Relaxed surfaces of EuCO3 (Pnma)

Miller indices refer to the conventional cell with roughly a = 5.9 Å, b = 5.1 Å, c = 8.4 Å. A slab's termination, or an adsorbate's site, needn't be the most stable one. Unless it was free, the lattice is the bulk crystal's, which may come from another functional.

A (101) slab (12 C, 12 Eu and 36 O atoms, net moment 84 μB), relaxed in r2SCAN:
60
Lattice="5.0963 0 0 0 10.3248 0 0 0 29.1365" pbc="T T F"
O 2.696 5.365 7.821
O 4.949 5.365 7.821
C 3.822 4.853 8.144
Eu 1.274 3.225 8.287
O 0.163 0.924 8.584
O 2.385 0.924 8.584
C 1.274 0.342 8.841
O 3.822 3.731 8.823
Eu 1.274 7.075 8.972
O 1.274 9.508 9.44
O 3.822 7.647 9.674
Eu 3.822 10.113 10.34
C 3.822 6.647 10.479
O 1.274 3.222 10.718
O 2.707 6.12 10.86
O 4.937 6.12 10.86
C 1.274 2.08 11.332
Eu 3.822 3.749 11.404
O 0.158 1.539 11.665
O 2.39 1.539 11.665
O 2.706 8.801 12.526
O 4.939 8.801 12.526
C 3.822 8.291 12.911
Eu 1.274 6.613 12.96
O 0.159 4.238 13.478
O 2.39 4.238 13.478
O 3.822 7.223 13.641
Eu 1.274 0.254 13.703
C 1.274 3.697 13.834
O 3.822 0.772 14.545
O 1.274 2.659 14.592
C 3.822 10.058 15.303
Eu 3.822 3.177 15.434
O 1.274 6.532 15.496
O 2.707 9.517 15.659
O 4.938 9.517 15.659
C 1.274 5.464 16.225
Eu 3.822 7.142 16.176
O 0.158 4.954 16.61
O 2.391 4.954 16.61
O 2.706 1.891 17.471
O 4.939 1.891 17.471
Eu 1.274 10.006 17.733
C 3.822 1.35 17.804
O 0.159 7.635 18.277
O 2.389 7.635 18.277
O 3.822 0.209 18.418
C 1.274 7.108 18.657
Eu 1.274 3.643 18.796
O 1.274 6.108 19.463
O 3.822 4.247 19.696
Eu 3.822 6.68 20.164
C 3.822 3.089 20.296
O 1.274 10.024 20.314
O 2.711 2.506 20.553
O 4.933 2.506 20.553
Eu 3.822 0.206 20.849
C 1.274 8.902 20.993
O 0.148 8.39 21.316
O 2.4 8.39 21.316

A (210) slab (16 C, 16 Eu and 48 O atoms, net moment 112 μB), relaxed in r2SCAN:
80
Lattice="8.437 0 0 0 11.8028 0 0 0 24.6904" pbc="T T F"
O 6.957 2.794 7.793
O 5.699 8.695 7.793
Eu 4.941 1.188 8.128
O 1.44 5.629 8.144
Eu 7.715 7.089 8.128
O 2.778 11.53 8.144
C 6.279 3.771 8.281
C 6.377 9.672 8.281
O 5.015 3.681 8.453
O 7.641 9.582 8.453
O 0.824 0.716 8.708
C 2.093 0.684 8.653
O 6.902 4.841 8.691
C 2.126 6.586 8.653
O 3.394 6.617 8.708
O 5.754 10.742 8.691
O 2.751 1.726 9.13
Eu 0.714 3.379 9.122
O 1.468 7.627 9.13
Eu 3.504 9.28 9.122
O 5.771 1.316 10.405
Eu 4.87 5.483 10.364
O 6.885 7.218 10.405
Eu 7.785 11.385 10.364
O 2.668 4.076 10.75
O 1.55 9.978 10.75
C 6.406 2.334 10.896
O 7.688 2.343 10.903
O 4.968 8.244 10.903
C 6.25 8.235 10.896
O 0.746 5.112 11.196
O 3.473 11.013 11.196
C 2.034 5.068 11.274
C 2.185 10.969 11.274
O 5.74 3.295 11.43
O 6.916 9.196 11.43
Eu 3.487 1.858 11.685
Eu 0.731 7.759 11.685
O 1.534 0.135 11.815
O 2.685 6.036 11.815
O 5.752 5.767 12.875
O 6.903 11.668 12.875
Eu 7.706 4.043 13.005
Eu 4.95 9.945 13.005
O 1.521 2.607 13.261
O 2.697 8.508 13.261
C 6.252 0.833 13.416
C 6.403 6.735 13.416
O 4.964 0.79 13.494
O 7.691 6.691 13.494
C 2.187 3.568 13.794
O 3.469 3.559 13.787
O 0.749 9.46 13.787
C 2.031 9.469 13.794
O 6.887 1.825 13.94
O 5.769 7.726 13.94
Eu 0.652 0.418 14.327
O 1.552 4.585 14.286
Eu 3.567 6.319 14.327
O 2.666 10.486 14.286
Eu 4.933 2.522 15.569
O 6.969 4.176 15.56
Eu 7.723 8.424 15.569
O 5.686 10.077 15.56
O 2.683 1.061 15.999
O 5.043 5.186 15.982
C 6.311 5.217 16.037
O 1.535 6.962 15.999
C 6.344 11.118 16.037
O 7.613 11.087 15.982
O 0.796 2.221 16.237
O 3.422 8.122 16.237
C 2.06 2.13 16.409
C 2.158 8.032 16.409
O 5.659 0.273 16.547
O 6.997 6.174 16.547
Eu 0.722 4.714 16.563
Eu 3.496 10.615 16.563
O 2.738 3.107 16.897
O 1.48 9.009 16.897

A (201) slab (16 C, 16 Eu and 48 O atoms, net moment 112 μB), relaxed in r2SCAN:
80
Lattice="5.0963 0 0 0 17.8927 0 0 0 27.5078" pbc="T T F"
O 0.163 1.862 7.87
O 2.385 1.862 7.87
C 1.274 1.225 8.047
Eu 1.274 4.126 8.12
O 2.696 6.339 8.243
O 4.948 6.339 8.243
C 3.822 5.761 8.426
O 1.274 0.016 8.479
O 3.822 4.505 8.797
Eu 3.822 0.356 9.248
Eu 1.274 7.681 9.786
O 1.274 3.518 10.492
O 3.822 8.057 10.636
O 0.163 11.792 10.617
O 2.385 11.792 10.617
C 1.274 11.158 10.703
C 1.274 2.262 10.807
Eu 1.274 14.063 10.924
O 2.706 16.274 10.867
O 4.939 16.274 10.867
O 0.157 1.655 10.999
O 2.391 1.655 10.999
O 1.274 9.881 10.953
C 3.822 6.877 11.14
C 3.822 15.687 11.11
Eu 3.822 3.844 11.278
O 2.707 6.267 11.365
O 4.937 6.267 11.365
O 3.822 14.469 11.556
Eu 3.822 10.211 12.005
Eu 1.274 17.714 12.512
O 1.274 13.355 13.236
O 0.159 3.739 13.426
O 2.39 3.739 13.426
O 3.822 0.07 13.454
Eu 1.274 6.157 13.494
C 1.274 3.119 13.617
C 1.274 12.097 13.575
O 2.705 8.372 13.737
O 4.939 8.372 13.737
O 0.157 11.5 13.771
O 2.391 11.5 13.771
C 3.822 7.775 13.933
C 3.822 16.753 13.891
Eu 3.822 13.715 14.014
O 1.274 1.91 14.054
O 2.707 16.133 14.082
O 4.938 16.133 14.082
O 3.822 6.518 14.271
Eu 3.822 2.158 14.996
Eu 1.274 9.661 15.502
O 1.274 5.403 15.952
O 0.159 13.605 16.143
O 2.389 13.605 16.143
Eu 1.274 16.028 16.23
C 1.274 4.185 16.398
C 1.274 12.995 16.367
O 2.705 0.325 16.509
O 4.939 0.325 16.509
O 0.157 3.599 16.64
O 2.391 3.599 16.64
Eu 3.822 5.81 16.584
O 3.822 9.991 16.555
C 3.822 17.61 16.701
C 3.822 8.714 16.805
O 2.711 8.08 16.891
O 4.933 8.08 16.891
O 1.274 11.815 16.872
O 3.822 16.355 17.016
Eu 3.822 12.191 17.722
Eu 1.274 1.624 18.26
O 1.274 15.367 18.711
O 3.822 1.963 19.029
C 1.274 14.111 19.082
O 0.148 13.533 19.264
O 2.4 13.533 19.264
Eu 3.822 15.746 19.388
C 3.822 0.754 19.461
O 2.712 0.118 19.638
O 4.933 0.118 19.638

A (100) slab (8 C, 8 Eu and 24 O atoms, net moment 56 μB), relaxed in r2SCAN:
40
Lattice="5.0963 0 0 0 8.437 0 0 0 26.3409" pbc="T T F"
O 1.274 0.85 7.846
C 1.274 2.132 7.849
O 0.163 2.793 7.899
O 2.385 2.793 7.899
Eu 3.822 0.889 8.692
Eu 1.274 4.824 8.875
C 3.822 6.308 9.621
O 2.706 6.945 9.572
O 4.938 6.945 9.572
O 3.822 5.015 9.666
O 0.158 1.542 10.767
O 2.391 1.542 10.767
C 1.274 2.178 10.785
O 1.274 3.468 10.898
Eu 1.274 7.746 11.596
Eu 3.822 3.511 11.773
O 2.707 5.765 12.606
O 4.938 5.765 12.606
C 3.822 6.415 12.616
O 3.822 7.698 12.574
C 1.274 2.022 13.724
O 0.159 2.672 13.734
O 2.389 2.672 13.734
O 1.274 0.739 13.767
Eu 1.274 4.926 14.567
Eu 3.822 0.691 14.745
O 3.822 4.969 15.443
C 3.822 6.259 15.556
O 2.706 6.895 15.574
O 4.939 6.895 15.574
C 1.274 2.129 16.72
O 1.274 3.422 16.675
O 0.158 1.492 16.769
O 2.39 1.492 16.769
Eu 3.822 3.613 17.466
Eu 1.274 7.548 17.649
O 2.711 5.644 18.442
O 4.933 5.644 18.442
C 3.822 6.305 18.492
O 3.822 7.587 18.495

A (001) slab (8 C, 8 Eu and 24 O atoms, net moment 56 μB), relaxed in r2SCAN:
40
Lattice="5.0963 0 0 0 5.9513 0 0 0 30.9118" pbc="T T F"
O 1.274 0.721 7.761
Eu 3.822 1.577 7.927
O 0.148 3.436 8.646
O 2.4 3.436 8.646
C 1.274 0.545 9.016
C 1.274 3.477 9.256
O 0.159 0.497 9.686
O 2.389 0.497 9.686
Eu 3.822 4.49 10.544
O 1.274 3.596 10.555
Eu 1.274 1.453 11.927
O 3.822 2.38 11.992
O 2.707 5.444 12.784
O 4.937 5.444 12.784
C 3.822 2.453 13.277
C 3.822 5.443 13.43
O 2.707 2.457 13.923
O 4.937 2.457 13.923
Eu 1.274 4.427 14.745
O 3.822 5.373 14.715
O 1.274 0.578 16.197
Eu 3.822 1.524 16.167
O 0.159 3.495 16.989
O 2.389 3.495 16.989
C 1.274 0.509 17.482
C 1.274 3.498 17.635
O 0.159 0.507 18.128
O 2.389 0.507 18.128
O 1.274 3.571 18.92
Eu 3.822 4.499 18.985
Eu 1.274 1.461 20.368
O 3.822 2.355 20.357
O 2.708 5.454 21.225
O 4.937 5.454 21.225
C 3.822 2.474 21.656
C 3.822 5.406 21.896
O 2.696 2.516 22.266
O 4.948 2.516 22.266
Eu 1.274 4.374 22.985
O 3.822 5.23 23.15

A (101) slab (20 C, 20 Eu and 60 O atoms, net moment 140 μB), relaxed in r2SCAN with the first 38 atoms held:
100
Lattice="5.0963 0 0 0 10.3248 0 0 0 38.8629" pbc="T T F"
C 3.822 10.07 15.333
Eu 3.822 3.169 15.396
O 1.274 6.581 15.472
O 2.706 9.54 15.702
O 4.938 9.54 15.702
C 1.274 5.497 16.167
Eu 3.822 7.17 16.216
O 0.158 4.971 16.543
O 2.39 4.971 16.543
O 2.706 1.89 17.456
O 4.938 1.89 17.456
C 3.822 1.364 17.832
Eu 1.274 10.016 17.784
O 0.158 7.646 18.298
O 2.39 7.646 18.298
O 3.822 0.279 18.527
Eu 1.274 3.691 18.604
C 1.274 7.115 18.667
O 3.822 4.194 19.407
O 1.274 6.097 19.456
C 3.822 3.176 20.196
Eu 3.822 6.6 20.259
O 1.274 10.012 20.336
O 2.706 2.645 20.565
O 4.938 2.645 20.565
C 1.274 8.927 21.031
Eu 3.822 0.275 21.079
O 0.158 8.401 21.407
O 2.39 8.401 21.407
O 2.706 5.32 22.319
O 4.938 5.32 22.319
Eu 1.274 3.122 22.647
C 3.822 4.794 22.695
O 0.158 0.752 23.161
O 2.39 0.752 23.161
O 3.822 3.71 23.39
C 1.274 0.221 23.53
Eu 1.274 7.122 23.467
O 2.696 5.364 7.812
O 4.949 5.364 7.812
C 3.822 4.852 8.134
Eu 1.274 3.219 8.28
O 0.163 0.921 8.587
O 2.385 0.921 8.587
C 1.274 0.34 8.845
O 3.822 3.729 8.811
Eu 1.274 7.077 8.961
O 1.274 9.506 9.446
O 3.822 7.65 9.664
Eu 3.822 10.11 10.349
C 3.822 6.649 10.469
O 1.274 3.209 10.707
O 2.707 6.122 10.849
O 4.937 6.122 10.849
C 1.274 2.074 11.334
Eu 3.822 3.745 11.386
O 0.158 1.537 11.672
O 2.39 1.537 11.672
O 2.706 8.802 12.533
O 4.939 8.802 12.533
Eu 1.274 6.621 12.945
C 3.822 8.292 12.923
O 0.159 4.24 13.457
O 2.39 4.24 13.457
Eu 1.274 0.249 13.72
O 3.822 7.228 13.656
C 1.274 3.701 13.814
O 3.822 0.763 14.545
O 1.274 2.664 14.576
O 3.822 7.627 24.287
O 1.274 9.528 24.318
C 3.822 6.59 25.049
Eu 3.822 10.043 25.142
O 1.274 3.063 25.207
O 2.707 6.051 25.406
O 4.938 6.051 25.406
C 1.274 1.999 25.94
Eu 3.822 3.67 25.918
O 0.158 1.49 26.329
O 2.39 1.49 26.329
O 2.706 8.754 27.19
O 4.939 8.754 27.19
Eu 1.274 6.546 27.477
C 3.822 8.217 27.528
O 0.159 4.17 28.014
O 2.389 4.17 28.014
O 3.822 7.082 28.156
C 1.274 3.642 28.394
Eu 1.274 0.181 28.514
O 1.274 2.641 29.199
O 3.822 0.785 29.417
Eu 3.822 3.214 29.902
C 3.822 9.952 30.018
O 1.274 6.562 30.052
O 2.711 9.37 30.276
O 4.933 9.37 30.276
Eu 3.822 7.072 30.583
C 1.274 5.439 30.729
O 0.148 4.927 31.051
O 2.401 4.927 31.051
